Relaxed structures: Imma Zn2SnO4(010) [spinel (110)] on Pm-3m BaSnO3(110)

1 cell of Zn2SnO4(010) on 2 of BaSnO3(110), with [100] along [1-10]; the film is strained by −2.6% and −4.8% in the plane and +3.2% along its normal. The learned potential PET-MAD placed the film on the substrate, for up to three pairs of terminations. DFT then relaxed up to 6 Å on each side of the interface, with the rest of the substrate held and the rest of the film rigid, and the same atoms of each slab alone.

The interface (14 Ba, 106 O, 30 Sn and 32 Zn atoms), relaxed in r2SCAN+rVV10:
182
Lattice="0 5.8312 0 -8.2465 0 0 0 0 60.48" pbc="T T F"
O -6.184 4.471 7.376
O -2.061 4.471 7.376
Ba -8.245 5.684 8.385
Ba -4.122 5.684 8.385
O -8.245 2.621 8.528
O -4.122 2.621 8.528
Sn -6.183 2.974 8.626
Sn -2.06 2.974 8.626
O -6.185 1.304 9.824
O -2.061 1.304 9.824
O -6.188 4.23 10.197
O -2.065 4.23 10.197
O -4.124 0.017 11.456
O -0.001 0.017 11.456
Ba -4.126 2.889 11.506
Ba -0.003 2.889 11.506
Sn -6.185 5.826 11.46
Sn -2.062 5.826 11.46
O -6.185 1.458 12.929
O -2.062 1.458 12.929
O -6.185 4.373 12.929
O -2.062 4.373 12.929
Ba -4.123 0 14.387
Ba 0 0 14.387
Sn -6.185 2.916 14.387
O -4.123 2.916 14.387
Sn -2.062 2.916 14.387
O 0 2.916 14.387
O -6.185 1.458 15.844
O -2.062 1.458 15.844
O -6.185 4.373 15.844
O -2.062 4.373 15.844
Sn -6.185 0 17.302
O -4.123 0 17.302
Sn -2.062 0 17.302
O 0 0 17.302
Ba -4.123 2.916 17.302
Ba 0 2.916 17.302
O -6.185 1.458 18.76
O -2.062 1.458 18.76
O -6.185 4.373 18.76
O -2.062 4.373 18.76
Ba -4.123 0 20.218
Ba 0 0 20.218
Sn -6.185 2.916 20.218
O -4.123 2.916 20.218
Sn -2.062 2.916 20.218
O 0 2.916 20.218
O -6.185 1.458 21.675
O -2.062 1.458 21.675
O -6.185 4.373 21.675
O -2.062 4.373 21.675
O -8.242 0.004 23.076
O -4.13 0.012 23.149
Ba -8.238 2.902 23.094
Ba -4.138 2.909 23.092
Sn -6.197 5.829 23.137
Sn -2.051 0.002 23.152
O -2.045 4.227 24.362
O -6.22 1.443 24.584
O -6.222 4.394 24.637
O -2.012 1.276 24.797
O -4.064 2.798 25.944
Sn -2.062 3.001 25.897
Sn -6.21 2.878 25.993
O -0.06 2.812 26.089
Ba -4.232 5.82 26.209
Ba -8.043 5.78 26.411
O -2.047 4.595 27.145
O -6.094 1.494 27.515
O -6.026 4.171 27.547
Sn -5.393 2.78 28.877
O -3.872 0.199 28.985
O -3.48 3.148 29.119
Sn -2.229 4.98 29.096
O -0.201 5.367 29.096
O -6.051 1.405 30.426
Zn -8.028 0.993 30.497
O -5.969 3.988 30.528
Zn -7.97 4.159 30.624
Zn -4.855 5.635 30.592
O -1.765 0.942 30.666
Zn -2.901 2.425 30.818
O -1.767 4.031 30.851
O -7.994 2.594 31.99
O -8.024 5.531 32.13
Sn -6.014 2.616 32.157
O -3.855 5.525 32.312
Sn -1.812 5.529 32.255
O -4.033 2.579 32.36
Zn -3.949 1.134 33.819
O -1.846 1.053 33.831
O -6.015 1.284 33.795
Zn -0.651 2.613 33.775
O -6.002 3.94 33.793
Zn -3.933 4.067 33.799
O -1.847 4.173 33.836
Zn -7.135 5.526 33.854
O -3.987 2.611 35.301
O -3.872 5.53 35.3
Sn -5.992 2.612 35.416
Sn -1.869 5.527 35.417
O -7.995 2.615 35.532
O -8.111 5.527 35.532
O -1.877 1.04 37.025
Zn -8.054 1.155 37.025
O -5.984 1.268 37.026
Zn -3.058 2.617 37.026
O -5.983 3.957 37.026
Zn -8.054 4.071 37.027
O -1.878 4.181 37.026
Zn -4.802 5.523 37.026
O -7.996 2.614 38.519
O -8.111 5.527 38.52
Sn -5.992 2.611 38.636
Sn -1.868 5.528 38.635
O -3.987 2.612 38.751
O -3.872 5.53 38.751
O -1.86 1.042 40.245
Zn -3.93 1.156 40.246
O -6.002 1.266 40.245
Zn -0.679 2.607 40.245
O -6 3.955 40.245
Zn -3.931 4.07 40.244
O -1.86 4.184 40.245
Zn -7.181 5.533 40.245
O -3.987 2.611 41.739
O -3.872 5.53 41.738
Sn -5.992 2.612 41.854
Sn -1.869 5.527 41.855
O -7.995 2.615 41.97
O -8.111 5.527 41.97
O -1.877 1.04 43.464
Zn -8.054 1.155 43.463
O -5.984 1.268 43.464
Zn -3.058 2.617 43.464
O -5.983 3.957 43.464
Zn -8.054 4.071 43.465
O -1.878 4.181 43.464
Zn -4.802 5.523 43.464
O -7.996 2.614 44.958
O -8.111 5.527 44.958
Sn -5.992 2.611 45.074
Sn -1.868 5.528 45.073
O -3.987 2.612 45.189
O -3.872 5.53 45.189
O -1.86 1.042 46.683
Zn -3.93 1.156 46.684
O -6.002 1.266 46.683
Zn -0.679 2.607 46.683
O -6 3.955 46.683
Zn -3.931 4.07 46.683
O -1.86 4.184 46.683
Zn -7.181 5.533 46.683
O -3.987 2.611 48.178
O -3.872 5.53 48.177
Sn -5.992 2.612 48.293
Sn -1.869 5.527 48.293
O -8.001 2.613 48.386
O -8.107 5.527 48.385
Zn -3.014 2.611 49.842
Zn -4.847 5.528 49.842
O -1.85 1.032 49.906
Zn -8.053 1.154 49.854
O -6.009 1.275 49.905
O -6.009 3.947 49.905
Zn -8.053 4.071 49.854
O -1.851 4.189 49.905
O -7.995 2.611 51.368
O -8.112 5.527 51.367
O -3.976 2.61 51.519
O -3.886 5.526 51.52
Sn -5.999 2.612 51.583
Sn -1.862 5.526 51.581
Zn -1.102 2.609 52.663
Zn -6.761 5.526 52.663
Zn -3.931 1.154 52.926
Zn -3.93 4.069 52.926
O -2.039 1.061 53.095
O -5.824 1.241 53.093
O -5.822 3.98 53.094
O -2.039 4.156 53.091

The strained slab of Imma Zn2SnO4(010) [spinel (110)] alone (64 O, 16 Sn and 32 Zn atoms), relaxed in r2SCAN+rVV10:
112
Lattice="0 5.8312 0 -8.2465 0 0 0 0 38.4" pbc="T T F"
O -7.609 2.612 7.129
O -3.792 2.613 7.102
O -4.078 5.528 7.103
O -0.261 5.528 7.13
Sn -5.678 2.612 7.324
Sn -2.192 5.528 7.324
Zn -8.058 1.155 8.566
Zn -8.058 4.07 8.566
O -1.901 1.06 8.849
O -5.969 1.249 8.849
O -5.969 3.975 8.849
O -1.901 4.164 8.849
Zn -3.059 2.612 8.924
Zn -4.81 5.528 8.925
O -8.062 2.613 10.196
O -8.054 5.527 10.196
Sn -6.085 2.612 10.439
Sn -1.785 5.527 10.439
O -4.064 2.612 10.57
O -3.806 5.528 10.571
O -1.835 1.044 12.024
Zn -3.934 1.155 12.017
O -6.034 1.264 12.023
Zn -0.663 2.612 11.989
O -6.033 3.96 12.023
Zn -3.935 4.07 12.018
O -1.836 4.179 12.024
Zn -7.206 5.528 11.988
O -3.992 2.611 13.506
O -3.877 5.53 13.505
Sn -5.996 2.612 13.621
Sn -1.873 5.527 13.622
O -8 2.615 13.737
O -8.115 5.527 13.736
O -1.881 1.04 15.23
Zn -8.059 1.155 15.23
O -5.988 1.268 15.231
Zn -3.062 2.617 15.231
O -5.988 3.957 15.23
Zn -8.058 4.071 15.232
O -1.883 4.181 15.231
Zn -4.807 5.523 15.231
O -8 2.614 16.724
O -8.115 5.527 16.725
Sn -5.997 2.612 16.841
Sn -1.873 5.528 16.84
O -3.992 2.612 16.956
O -3.877 5.53 16.956
O -1.864 1.042 18.45
O -6.006 1.266 18.45
Zn -0.684 2.607 18.45
O -6.005 3.956 18.449
Zn -3.935 4.071 18.449
O -1.865 4.184 18.45
Zn -7.186 5.533 18.45
Zn -3.935 1.156 18.451
O -3.992 2.611 19.944
O -3.877 5.53 19.943
Sn -5.996 2.612 20.059
Sn -1.873 5.527 20.06
O -8 2.615 20.175
O -8.115 5.527 20.175
O -1.881 1.04 21.669
Zn -8.059 1.155 21.668
O -5.988 1.268 21.669
Zn -3.062 2.617 21.669
O -5.988 3.957 21.669
Zn -8.058 4.071 21.67
O -1.883 4.181 21.669
Zn -4.807 5.523 21.669
O -8 2.614 23.162
O -8.115 5.527 23.163
Sn -5.997 2.612 23.279
Sn -1.873 5.528 23.278
O -3.992 2.612 23.394
O -3.877 5.53 23.394
O -1.864 1.042 24.888
Zn -3.935 1.156 24.889
O -6.006 1.266 24.888
Zn -0.684 2.607 24.888
O -6.005 3.956 24.888
Zn -3.935 4.071 24.887
O -1.865 4.184 24.888
Zn -7.186 5.533 24.888
O -3.992 2.611 26.382
O -3.877 5.53 26.381
Sn -5.996 2.612 26.497
Sn -1.873 5.527 26.498
O -8.005 2.613 26.59
O -8.111 5.527 26.59
Zn -3.018 2.611 28.047
Zn -4.851 5.528 28.047
O -1.855 1.032 28.111
Zn -8.058 1.154 28.058
O -6.014 1.276 28.11
O -6.014 3.947 28.11
Zn -8.057 4.071 28.059
O -1.855 4.189 28.11
O -7.999 2.611 29.573
O -8.117 5.527 29.572
O -3.981 2.61 29.724
O -3.891 5.526 29.725
Sn -6.004 2.612 29.788
Sn -1.867 5.526 29.786
Zn -1.107 2.609 30.868
Zn -6.766 5.526 30.868
Zn -3.936 1.154 31.131
Zn -3.935 4.069 31.131
O -2.044 1.061 31.3
O -5.828 1.242 31.298
O -5.827 3.98 31.299
O -2.043 4.156 31.296

The interface (14 Ba, 106 O, 30 Sn and 32 Zn atoms), relaxed in r2SCAN+rVV10:
182
Lattice="0 5.8312 0 -8.2465 0 0 0 0 60.48" pbc="T T F"
O -6.184 4.471 7.354
O -2.061 4.471 7.354
Ba -8.245 5.684 8.362
Ba -4.122 5.684 8.362
O -8.245 2.621 8.506
O -4.122 2.621 8.506
Sn -6.183 2.974 8.603
Sn -2.06 2.974 8.603
O -6.185 1.304 9.801
O -2.061 1.304 9.801
O -6.188 4.23 10.174
O -2.065 4.23 10.174
O -4.124 0.017 11.433
O -0.001 0.017 11.433
Sn -6.185 5.826 11.437
Sn -2.062 5.826 11.437
Ba -4.126 2.889 11.484
Ba -0.003 2.889 11.484
O -6.185 1.458 12.906
O -2.062 1.458 12.906
O -6.185 4.373 12.906
O -2.062 4.373 12.906
Ba -4.123 0 14.364
Ba 0 0 14.364
Sn -6.185 2.916 14.364
O -4.123 2.916 14.364
Sn -2.062 2.916 14.364
O 0 2.916 14.364
O -6.185 1.458 15.821
O -2.062 1.458 15.821
O -6.185 4.373 15.821
O -2.062 4.373 15.821
Sn -6.185 0 17.279
O -4.123 0 17.279
Sn -2.062 0 17.279
O 0 0 17.279
Ba -4.123 2.916 17.279
Ba 0 2.916 17.279
O -6.185 1.458 18.737
O -2.062 1.458 18.737
O -6.185 4.373 18.737
O -2.062 4.373 18.737
Ba -4.123 0 20.195
Ba 0 0 20.195
Sn -6.185 2.916 20.195
O -4.123 2.916 20.195
Sn -2.062 2.916 20.195
O 0 2.916 20.195
O -6.185 1.458 21.653
O -2.062 1.458 21.653
O -6.185 4.373 21.653
O -2.062 4.373 21.653
O -4.125 0.015 23.059
O 0 0.032 23.103
Ba -8.245 2.91 23.052
Ba -4.127 2.897 23.072
Sn -6.179 5.825 23.124
Sn -2.069 5.829 23.12
O -6.177 4.258 24.411
O -2.074 4.275 24.421
O -6.147 1.254 24.787
O -2.102 1.262 24.768
O -0.003 2.701 25.809
O -4.126 2.76 25.897
Sn -6.195 2.94 25.914
Sn -2.059 2.939 25.894
Ba -8.236 5.758 26.208
Ba -4.137 5.644 26.313
O -6.245 4.335 27.277
O -1.972 4.281 27.326
O -0.011 2.637 28.931
O -3.917 5.648 28.927
O -0.023 5.766 28.899
O -3.896 2.851 28.953
Zn -1.926 2.874 29.021
Zn -7.138 4.18 29.042
Zn -1.946 5.614 29.08
Zn -4.759 1.352 29.582
Sn -8.178 1.3 30.434
O -1.957 1.311 30.43
Sn -4.07 4.224 30.446
O -2.05 4.23 30.498
O -6.058 4.219 30.636
O -6.194 1.291 30.73
O -8.188 2.631 32.114
O -4.067 2.878 32.107
O -4.065 5.562 32.101
O -8.191 5.803 32.107
Zn -2.881 1.306 32.157
Zn -6.141 2.776 32.169
Zn -1.076 4.215 32.177
Zn -6.143 5.655 32.17
O -6.188 1.3 33.63
O -6.063 4.217 33.626
Sn -8.193 1.301 33.719
Sn -4.055 4.218 33.716
O -1.948 1.302 33.855
O -2.058 4.217 33.857
Zn -5.256 1.306 35.334
O -8.181 2.646 35.334
Zn -2.005 2.76 35.335
O -4.076 2.87 35.334
Zn -7 4.212 35.334
O -4.075 5.56 35.333
Zn -2.005 5.675 35.333
O -8.181 5.788 35.334
O -1.947 1.303 36.827
O -2.062 4.216 36.828
Sn -8.19 1.301 36.944
Sn -4.066 4.217 36.943
O -6.186 1.301 37.059
O -6.07 4.219 37.059
Zn -2.877 1.296 38.553
O -8.198 2.645 38.552
Zn -6.129 2.759 38.552
O -4.058 2.873 38.553
Zn -1.133 4.222 38.553
O -4.058 5.562 38.553
Zn -6.128 5.676 38.554
O -8.2 5.786 38.553
O -6.185 1.3 40.047
O -6.07 4.219 40.046
Sn -8.19 1.301 40.162
Sn -4.067 4.216 40.163
O -1.947 1.304 40.278
O -2.062 4.216 40.278
Zn -5.256 1.306 41.772
O -8.181 2.646 41.772
Zn -2.005 2.76 41.773
O -4.076 2.87 41.772
Zn -7 4.212 41.772
O -4.075 5.56 41.772
Zn -2.005 5.675 41.771
O -8.181 5.788 41.772
O -1.947 1.303 43.266
O -2.062 4.216 43.266
Sn -8.19 1.301 43.382
Sn -4.066 4.217 43.381
O -6.186 1.301 43.497
O -6.07 4.219 43.497
Zn -2.877 1.296 44.991
O -8.198 2.645 44.991
Zn -6.129 2.759 44.99
O -4.058 2.873 44.991
Zn -1.133 4.222 44.991
O -4.058 5.562 44.991
Zn -6.128 5.676 44.992
O -8.2 5.786 44.991
O -6.185 1.3 46.486
O -6.07 4.219 46.485
Sn -8.19 1.301 46.601
Sn -4.067 4.216 46.601
O -1.947 1.304 46.716
O -2.062 4.216 46.716
Zn -5.28 1.301 48.237
O -8.154 2.649 48.195
Zn -2.004 2.76 48.206
O -4.103 2.868 48.196
Zn -6.976 4.217 48.236
O -4.103 5.565 48.196
Zn -2.005 5.674 48.205
O -8.155 5.783 48.195
O -1.879 1.3 49.651
O -2.13 4.215 49.653
Sn -8.105 1.3 49.786
Sn -4.152 4.216 49.786
O -6.126 1.301 50.019
O -6.131 4.217 50.019
Zn -2.877 1.301 51.305
Zn -1.132 4.216 51.308
O -8.213 2.67 51.37
O -4.045 2.845 51.371
O -4.043 5.585 51.37
O -8.211 5.762 51.37
Zn -6.13 2.76 51.652
Zn -6.127 5.677 51.655
Sn -0.259 1.3 52.897
Sn -3.753 4.215 52.897
O -6.572 1.302 53.079
O -2.145 1.304 53.118
O -5.685 4.218 53.079
O -1.865 4.218 53.121

The strained slab of Imma Zn2SnO4(010) [spinel (110)] alone (64 O, 16 Sn and 32 Zn atoms), relaxed in r2SCAN+rVV10:
112
Lattice="0 5.8312 0 -8.2465 0 0 0 0 38.4" pbc="T T F"
O -0.123 2.659 7.103
O -3.901 2.84 7.103
O -3.901 5.575 7.102
O -0.122 5.755 7.103
Zn -2.012 2.75 7.28
Zn -2.011 5.665 7.28
Zn -4.838 1.292 7.53
Zn -7.432 4.207 7.53
Sn -8.188 1.292 8.609
Sn -4.082 4.208 8.609
O -1.964 1.292 8.684
O -2.059 4.207 8.684
O -6.196 1.293 8.822
O -6.074 4.208 8.822
O -8.18 2.627 10.284
Zn -6.135 2.75 10.338
O -4.089 2.873 10.284
O -4.089 5.543 10.284
Zn -6.134 5.666 10.338
O -8.18 5.789 10.285
Zn -2.931 1.292 10.364
Zn -1.091 4.208 10.364
O -6.191 1.292 11.801
O -6.077 4.208 11.801
Sn -8.198 1.293 11.894
Sn -4.071 4.208 11.894
O -1.952 1.294 12.037
O -2.071 4.208 12.037
Zn -5.262 1.298 13.511
O -8.187 2.638 13.511
Zn -2.011 2.752 13.512
O -4.082 2.862 13.511
Zn -7.006 4.204 13.511
O -4.081 5.552 13.511
Zn -2.012 5.667 13.511
O -8.188 5.78 13.511
O -1.953 1.295 15.005
O -2.068 4.208 15.005
Sn -8.196 1.293 15.121
Sn -4.073 4.209 15.121
O -6.192 1.293 15.236
O -6.076 4.211 15.236
Zn -2.883 1.288 16.73
O -8.204 2.637 16.73
Zn -6.135 2.752 16.73
O -4.064 2.865 16.73
Zn -1.139 4.214 16.73
O -4.064 5.554 16.73
Zn -6.135 5.668 16.731
O -8.206 5.778 16.73
O -6.191 1.292 18.225
O -6.077 4.211 18.224
Sn -8.196 1.293 18.34
Sn -4.073 4.208 18.34
O -1.953 1.296 18.455
O -2.068 4.208 18.455
Zn -5.262 1.298 19.95
O -8.187 2.638 19.949
O -4.082 2.862 19.95
Zn -7.006 4.204 19.949
O -4.081 5.552 19.949
Zn -2.012 5.667 19.949
O -8.188 5.78 19.949
Zn -2.011 2.752 19.95
O -1.953 1.295 21.443
O -2.068 4.208 21.444
Sn -8.196 1.293 21.56
Sn -4.073 4.209 21.559
O -6.192 1.293 21.674
O -6.076 4.211 21.674
Zn -2.883 1.288 23.169
O -8.204 2.637 23.168
Zn -6.135 2.752 23.168
O -4.064 2.865 23.168
Zn -1.139 4.214 23.169
O -4.064 5.554 23.168
Zn -6.135 5.668 23.169
O -8.206 5.778 23.169
O -6.191 1.292 24.663
O -6.077 4.211 24.662
Sn -8.196 1.293 24.778
Sn -4.073 4.208 24.779
O -1.953 1.296 24.894
O -2.068 4.208 24.893
Zn -5.286 1.293 26.414
O -8.161 2.641 26.373
Zn -2.011 2.752 26.383
O -4.109 2.86 26.374
Zn -6.982 4.209 26.414
O -4.109 5.557 26.373
Zn -2.011 5.666 26.382
O -8.161 5.775 26.373
O -1.886 1.292 27.829
O -2.136 4.207 27.831
Sn -8.111 1.292 27.963
Sn -4.158 4.208 27.963
O -6.132 1.293 28.197
O -6.137 4.209 28.196
Zn -2.884 1.293 29.483
O -8.22 2.662 29.547
O -4.052 2.837 29.548
Zn -1.138 4.208 29.485
O -4.05 5.577 29.547
O -8.218 5.754 29.548
Zn -6.136 2.752 29.83
Zn -6.133 5.669 29.833
Sn -0.265 1.292 31.075
Sn -3.759 4.207 31.074
O -6.578 1.294 31.256
O -2.151 1.296 31.296
O -5.692 4.21 31.256
O -1.871 4.21 31.298
